Relaxed structures from a DFT study of gaseous Ru(CO)3(PH3); name: tricarbonyl(phosphine)ruthenium

They can include metastable forms and fragments. An ion may have rearranged or come apart. Learned potentials proposed many of the starting structures.

The neutral form of Ru(CO)3(PH3) (3 C, 3 H, 3 O, 1 P and 1 Ru atoms, singlet), relaxed in ωB97X-D3(BJ):
11
pbc="F F F"
Ru -0.111 -0.009 0.646
C -1.83 -0.538 0.039
O -2.868 -0.677 -0.423
C -0.839 0.588 2.304
O -1.263 0.927 3.305
C 1.035 1.502 0.566
O 1.582 2.494 0.398
P 0.849 -0.86 -1.299
H 0.047 -1.303 -2.365
H 1.627 -2.022 -1.129
H 1.771 -0.101 -2.042

The cation of Ru(CO)3(PH3) (3 C, 3 H, 3 O, 1 P and 1 Ru atoms, charge +1, doublet), relaxed in ωB97X-D3(BJ):
11
pbc="F F F"
Ru -0.25 0.191 0.502
C -1.872 -0.882 0.123
O -2.785 -1.496 -0.107
C -1.042 0.841 2.182
O -1.494 1.212 3.143
C 1.39 1.252 0.839
O 2.322 1.852 1.026
P 0.724 -0.591 -1.524
H -0.026 -1.441 -2.348
H 1.912 -1.328 -1.392
H 1.122 0.39 -2.445

The anion of Ru(CO)3(PH3) (3 C, 3 H, 3 O, 1 P and 1 Ru atoms, charge -1, doublet), relaxed in ωB97X-D3(BJ):
11
pbc="F F F"
Ru -0.503 0.114 -0.413
C -1.896 1.266 0.189
O -2.79 1.897 0.579
C -0.925 -1.332 0.656
O -1.177 -2.24 1.336
C -0.49 -0.821 -2.072
O -0.533 -1.452 -3.047
P 1.559 0.558 0.45
H 2.039 -0.247 1.515
H 2.781 0.481 -0.277
H 1.934 1.777 1.084
